Relaxed surfaces of MoLuSc22Se24S24 (P1)

Miller indices refer to the conventional cell with roughly a = 11.7 Å, b = 10.3 Å, c = 14.0 Å, alpha = 70.9°, beta = 77.5°, gamma = 87.8°. A slab's termination, or an adsorbate's site, needn't be the most stable one. Unless it was free, the lattice is the bulk crystal's, which may come from another functional.

A (011) slab (2 Lu, 2 Mo, 48 S, 44 Sc and 48 Se atoms, net moment 6 μB), relaxed in r2SCAN with the first 72 atoms held:
144
Lattice="11.6487 0 0 2.6249 14.173 0 0 0 32.2702" pbc="T T F"
S 11.93 8.174 12.443
S 2.817 1.186 12.471
S 6.718 1.176 12.459
S 10.602 1.215 12.485
S 4.16 8.225 12.473
S 8.046 8.212 12.469
Se 2.098 5.231 12.908
Se 5.955 5.219 12.903
Se 9.841 5.217 12.895
Se 7.255 12.352 12.934
Se 3.239 12.428 13.103
Se 11.256 12.408 13.09
Sc 0.932 2.717 13.163
Sc 4.795 2.662 13.16
Sc 8.648 2.707 13.157
Sc 2.213 9.687 13.186
Sc 6.148 9.713 13.164
Sc 10.045 9.692 13.201
Sc 11.852 6.549 14.549
Sc 7.962 6.557 14.547
Mo 13.17 13.926 14.492
Sc 4.099 6.577 14.553
Sc 5.353 13.69 14.55
Sc 9.264 13.703 14.554
Se 2.923 4.019 14.801
Se 6.779 4.019 14.804
Se 10.678 4.032 14.799
Se 11.921 10.872 14.791
Se 4.255 11.051 14.766
Se 8.113 11.083 14.769
S 4.71 1.013 15.247
S 8.598 1.091 15.25
S 0.814 1.087 15.262
S 2.163 8.035 15.256
S 9.925 8.009 15.255
S 6.06 8.059 15.251
S 13.417 13.208 17.009
S 5.654 13.2 17.135
S 9.553 13.198 17.128
S 4.345 6.116 17.188
S 8.201 6.106 17.194
S 12.117 6.094 17.183
Se 3.693 10.096 17.527
Se 2.273 3.098 17.629
Se 6.148 3.109 17.628
Se 10.041 3.125 17.633
Se 11.338 10.1 17.603
Se 7.492 10.173 17.595
Sc 1.12 0.517 17.847
Sc 5.011 0.517 17.843
Sc 8.905 0.519 17.818
Sc 2.424 7.592 17.887
Sc 6.298 7.622 17.89
Sc 10.187 7.563 17.891
Lu 13.381 11.47 19.145
Sc 5.609 11.515 19.221
Sc 9.469 11.527 19.219
Sc 4.276 4.445 19.267
Sc 8.156 4.449 19.269
Sc 12.038 4.44 19.259
Se 10.879 1.834 19.462
Se 3.134 1.852 19.477
Se 7.014 1.852 19.464
Se 12.165 8.896 19.524
Se 4.41 8.983 19.53
Se 8.301 8.961 19.499
S 3.71 13.035 19.911
S 7.561 13.014 19.92
S 11.42 13.031 19.903
S 2.365 5.937 19.979
S 6.238 5.943 19.973
S 10.136 5.94 19.993
S 10.402 3.483 7.691
Se 0.329 0.039 7.836
S 2.645 3.426 7.756
S 6.514 3.43 7.753
S 3.956 10.496 7.807
S 7.817 10.513 7.806
S 11.694 10.483 7.777
Se 4.235 0.211 8.021
Se 1.649 7.287 8.019
Se 5.531 7.29 8.017
Se 9.42 7.316 8.042
Se 8.122 0.187 8.069
Sc 4.58 4.706 8.657
Sc 8.46 4.7 8.655
Sc 12.345 4.699 8.651
Sc 13.633 11.74 8.679
Sc 5.885 11.79 8.701
Sc 9.772 11.751 8.711
Lu 10.42 1.583 9.64
Sc 2.676 1.708 9.747
Sc 6.506 1.692 9.738
Sc 11.718 8.735 9.768
Sc 3.959 8.752 9.77
Sc 7.843 8.764 9.789
Se 2.576 6.33 10.01
Se 6.456 6.337 10.01
Se 10.333 6.317 10.017
Se 7.745 13.432 10.035
Se 3.821 13.514 9.959
Se 11.61 13.327 10.069
S 0.708 3.113 10.567
S 4.575 3.128 10.589
S 8.436 3.104 10.565
S 2.001 10.179 10.621
S 5.877 10.196 10.616
S 9.782 10.188 10.64
S 4.514 4.004 21.84
S 8.402 3.951 21.819
S 12.293 4.005 21.843
S 5.833 11.095 21.816
S 9.724 11.085 21.805
S 13.63 11.122 21.828
Se 2.638 0.769 22.389
Se 6.516 0.75 22.398
Se 10.401 0.766 22.392
Se 7.829 7.848 22.381
Se 11.732 7.818 22.417
Se 3.883 7.93 22.402
Sc 2.573 5.441 22.712
Sc 6.476 5.399 22.672
Sc 10.299 5.381 22.666
Sc 3.886 12.512 22.7
Sc 7.766 12.496 22.66
Sc 11.652 12.499 22.665
Mo 1.963 9.442 23.577
Sc 0.631 2.402 23.741
Sc 4.506 2.399 23.741
Sc 5.801 9.505 23.727
Sc 9.725 9.486 23.712
Sc 8.395 2.376 23.751
Se 4.845 6.879 24.339
Se 8.725 6.871 24.376
Se 6.163 13.964 24.383
Se 10.058 13.973 24.398
Se 13.933 13.994 24.4
Se 12.738 7.044 24.461
S 6.456 3.654 24.649
S 10.331 3.671 24.646
S 3.805 10.713 24.61
S 7.772 10.741 24.63
S 11.722 10.71 24.567
S 2.569 3.663 24.66

A (011) slab (2 Lu, 2 Mo, 48 S, 44 Sc and 48 Se atoms, net moment 6 μB), relaxed in r2SCAN with the first 72 atoms held:
144
Lattice="11.6487 0 0 2.6249 14.173 0 0 0 32.1785" pbc="T T F"
S 10.396 3.317 12.186
S 2.633 3.309 12.312
S 6.532 3.307 12.305
S 3.949 10.398 12.365
S 7.805 10.388 12.371
S 11.721 10.376 12.359
Se 0.672 0.205 12.704
Se 8.317 0.209 12.78
Se 4.47 0.281 12.772
Se 1.877 7.379 12.806
Se 5.751 7.391 12.804
Se 9.645 7.407 12.81
Sc 4.615 4.799 13.02
Sc 8.509 4.801 12.995
Sc 12.372 4.799 13.024
Sc 9.791 11.844 13.068
Sc 5.901 11.904 13.067
Sc 13.677 11.874 13.064
Lu 10.359 1.579 14.322
Sc 2.588 1.624 14.398
Sc 6.448 1.636 14.396
Sc 3.879 8.726 14.444
Sc 7.76 8.731 14.445
Sc 11.642 8.722 14.436
Se 6.618 6.134 14.64
Se 10.483 6.116 14.639
Se 2.738 6.134 14.654
Se 7.905 13.243 14.676
Se 11.769 13.178 14.701
Se 4.014 13.265 14.707
S 0.689 3.144 15.088
S 4.54 3.123 15.097
S 8.399 3.14 15.08
S 5.841 10.225 15.15
S 1.969 10.219 15.156
S 9.74 10.222 15.17
S 2.817 1.186 17.037
S 6.718 1.176 17.024
S 4.16 8.225 17.039
S 8.046 8.212 17.034
S 11.93 8.174 17.009
S 10.602 1.215 17.05
Se 2.098 5.231 17.473
Se 5.955 5.219 17.469
Se 9.841 5.217 17.461
Se 7.255 12.352 17.5
Sc 0.932 2.717 17.728
Sc 4.795 2.662 17.725
Sc 8.648 2.707 17.722
Sc 6.148 9.713 17.729
Se 3.239 12.428 17.668
Se 11.256 12.408 17.656
Sc 2.213 9.687 17.751
Sc 10.045 9.692 17.767
Sc 11.852 6.549 19.115
Sc 4.099 6.577 19.118
Sc 7.962 6.557 19.112
Sc 5.353 13.69 19.116
Sc 9.264 13.703 19.119
Mo 13.17 13.926 19.058
Se 4.255 11.051 19.332
Se 8.113 11.083 19.335
Se 2.923 4.019 19.367
Se 6.779 4.019 19.37
Se 10.678 4.032 19.365
Se 11.921 10.872 19.357
S 4.71 1.013 19.812
S 0.814 1.087 19.827
S 8.598 1.091 19.816
S 2.163 8.035 19.821
S 9.925 8.009 19.821
S 6.06 8.059 19.817
S 2.384 5.569 7.631
S 6.293 5.567 7.646
S 10.153 5.603 7.571
S 7.656 12.623 7.648
S 11.556 12.608 7.616
S 3.756 12.655 7.642
Se 5.29 9.392 7.838
Se 9.202 9.412 7.846
Se 13.088 9.401 7.843
Se 3.955 2.315 7.863
Se 11.769 2.485 8.161
Se 8.188 2.564 8.159
Sc 4.326 6.825 8.536
Sc 8.201 6.893 8.525
Sc 12.114 6.858 8.53
Sc 5.714 13.897 8.545
Sc 9.639 13.846 8.577
Sc 13.46 13.887 8.602
Mo 10.125 4.07 9.519
Sc 2.345 3.797 9.61
Sc 3.794 10.888 9.612
Sc 7.654 10.886 9.602
Sc 11.555 10.85 9.606
Sc 6.327 3.9 9.671
Se 5.024 1.415 9.803
Se 2.337 8.497 9.874
Se 6.201 8.506 9.869
Se 10.101 8.491 9.868
Se 8.795 1.138 9.995
Se 1.125 1.274 9.97
S 4.304 5.251 10.454
S 12.046 5.313 10.46
S 8.233 5.388 10.485
S 9.589 12.249 10.46
S 5.709 12.304 10.464
S 13.465 12.266 10.467
S 13.382 13.232 21.549
S 4.324 6.143 21.708
S 8.17 6.143 21.711
S 12.08 6.106 21.698
S 5.623 13.245 21.667
S 9.516 13.246 21.662
Se 6.292 2.94 22.243
Se 3.81 9.919 22.231
Se 11.478 9.934 22.237
Se 7.627 10.001 22.237
Se 2.416 2.9 22.273
Se 10.181 2.921 22.256
Sc 1.032 0.482 22.51
Sc 4.936 0.504 22.519
Sc 8.833 0.488 22.502
Sc 2.346 7.53 22.542
Sc 10.125 7.526 22.555
Sc 6.233 7.589 22.569
Sc 8.167 4.547 23.612
Sc 12.063 4.527 23.617
Sc 4.311 4.551 23.619
Sc 5.637 11.645 23.58
Sc 9.492 11.644 23.571
Lu 13.402 11.58 23.555
Se 7.204 1.938 24.219
Se 11.077 1.92 24.239
Se 8.527 9.042 24.242
Se 3.361 1.969 24.265
Se 12.368 8.954 24.254
Se 4.672 9.084 24.309
S 2.355 5.798 24.523
S 6.24 5.814 24.539
S 10.121 5.784 24.529
S 3.724 12.944 24.487
S 7.567 12.912 24.487
S 11.409 12.921 24.485

A (010) slab (2 Lu, 2 Mo, 48 S, 44 Sc and 48 Se atoms, net moment 6 μB), relaxed in r2SCAN with the first 72 atoms held:
144
Lattice="11.6487 0 0 3.0211 13.6375 0 0 0 32.6879" pbc="T T F"
S 0.814 0.14 12.476
S 4.71 0.076 12.516
S 8.598 0.135 12.465
S 6.238 6.906 12.55
S 2.365 6.905 12.558
S 10.136 6.917 12.567
Se 2.273 3.228 12.809
Se 6.148 3.235 12.8
Se 10.041 3.251 12.794
Se 7.651 10.066 12.79
Mo 13.566 12.281 12.837
Se 3.635 10.237 12.86
Se 11.653 10.214 12.865
Sc 5.75 12.149 13.042
Sc 9.661 12.16 13.035
Sc 4.276 5.333 13.07
Sc 8.156 5.337 13.068
Sc 12.038 5.324 13.067
Sc 1.12 1.507 14.744
Sc 5.011 1.504 14.741
Sc 8.905 1.488 14.721
Sc 2.609 8.306 14.807
Sc 6.544 8.31 14.773
Sc 10.442 8.321 14.815
Se 3.134 3.597 15.007
Se 7.014 3.588 14.997
Se 10.879 3.573 15.008
Se 4.652 10.384 15.015
Se 8.509 10.409 14.995
Se 12.317 10.271 15.156
S 13.814 13.492 15.156
S 9.949 13.567 15.25
S 8.442 6.743 15.303
S 12.327 6.697 15.311
S 4.556 6.755 15.297
S 6.05 13.573 15.253
S 1.086 1.727 17.38
S 4.936 1.718 17.401
S 8.796 1.719 17.377
S 2.56 8.533 17.446
S 6.456 8.548 17.426
S 10.321 8.514 17.464
Se 2.494 4.883 17.673
Se 6.351 4.871 17.678
Se 10.237 4.864 17.674
Se 4.089 11.592 17.674
Se 11.734 11.647 17.727
Se 7.888 11.694 17.671
Sc 2.984 0.15 17.926
Lu 10.756 0.065 17.902
Sc 6.845 0.157 17.917
Sc 4.496 6.991 17.94
Sc 8.358 6.973 17.949
Sc 12.248 6.969 17.957
Sc 1.328 3.235 19.589
Sc 5.191 3.193 19.625
Sc 9.044 3.224 19.592
Sc 6.694 10.047 19.641
Sc 2.82 10.023 19.659
Sc 10.583 10.005 19.683
Se 3.319 5.308 19.881
Se 7.175 5.309 19.883
Se 11.074 5.316 19.871
Se 8.697 12.126 19.886
Se 12.561 12.096 19.949
Se 4.807 12.163 19.893
S 3.213 1.648 20.142
S 7.114 1.633 20.14
S 10.999 1.679 20.132
S 4.742 8.472 20.169
S 8.598 8.468 20.18
S 12.513 8.452 20.18
S 3.904 11.8 7.623
S 11.553 11.839 7.624
S 2.378 4.972 7.691
S 6.271 4.991 7.692
S 10.145 5.008 7.706
S 7.726 11.826 7.672
Se 1.971 1.423 7.76
Se 5.838 1.408 7.781
Se 9.727 1.429 7.752
Se 3.587 8.12 7.793
Se 7.418 8.257 7.797
Se 11.305 8.27 7.835
Sc 12.073 3.647 8.446
Lu 13.535 10.366 8.36
Sc 5.803 10.461 8.432
Sc 9.645 10.476 8.416
Sc 4.325 3.647 8.45
Sc 8.203 3.655 8.456
Sc 3.946 13.414 9.702
Sc 11.664 13.43 9.708
Sc 2.449 6.562 9.784
Sc 6.324 6.597 9.77
Sc 10.214 6.57 9.808
Sc 7.811 13.4 9.766
Se 10.571 1.88 9.944
Se 2.807 1.881 9.956
Se 6.681 1.892 9.967
Se 4.339 8.704 9.989
Se 8.239 8.685 10.005
Se 12.111 8.634 10.069
S 13.619 11.937 10.411
S 4.383 5.086 10.48
S 8.247 5.092 10.486
S 12.144 5.067 10.485
S 5.846 11.909 10.456
S 9.752 11.899 10.452
S 1.192 3.532 22.151
S 5.088 3.496 22.214
S 8.977 3.527 22.161
S 2.764 10.349 22.222
S 10.479 10.341 22.249
S 6.629 10.329 22.254
Mo 10.933 2.046 22.632
Se 6.591 6.736 22.64
Se 8.1 13.561 22.622
Sc 12.469 8.845 22.772
Se 1.015 0.032 22.933
Sc 3.129 1.99 22.935
Sc 7.01 1.992 22.905
Se 2.659 6.703 22.949
Sc 8.522 8.79 22.944
Se 10.606 6.732 22.986
Sc 4.686 8.824 22.981
Se 9.148 0.067 23.1
Sc 1.139 4.723 24.316
Sc 9.156 4.731 24.343
Sc 5.22 4.941 24.25
Sc 6.793 11.759 24.298
Sc 2.674 11.602 24.371
Sc 10.657 11.571 24.424
Se 7.463 6.985 24.846
Se 5.905 0.153 24.851
Se 2.254 0.368 24.949
S 10.972 3.076 24.883
S 7.106 3.476 24.998
S 3.219 3.617 24.997
Se 3.786 7.198 24.983
S 12.518 9.974 24.994
S 4.759 10.473 25.026
S 8.644 10.273 25.07
Se 11.056 6.583 25.324
Se 12.519 13.393 25.436
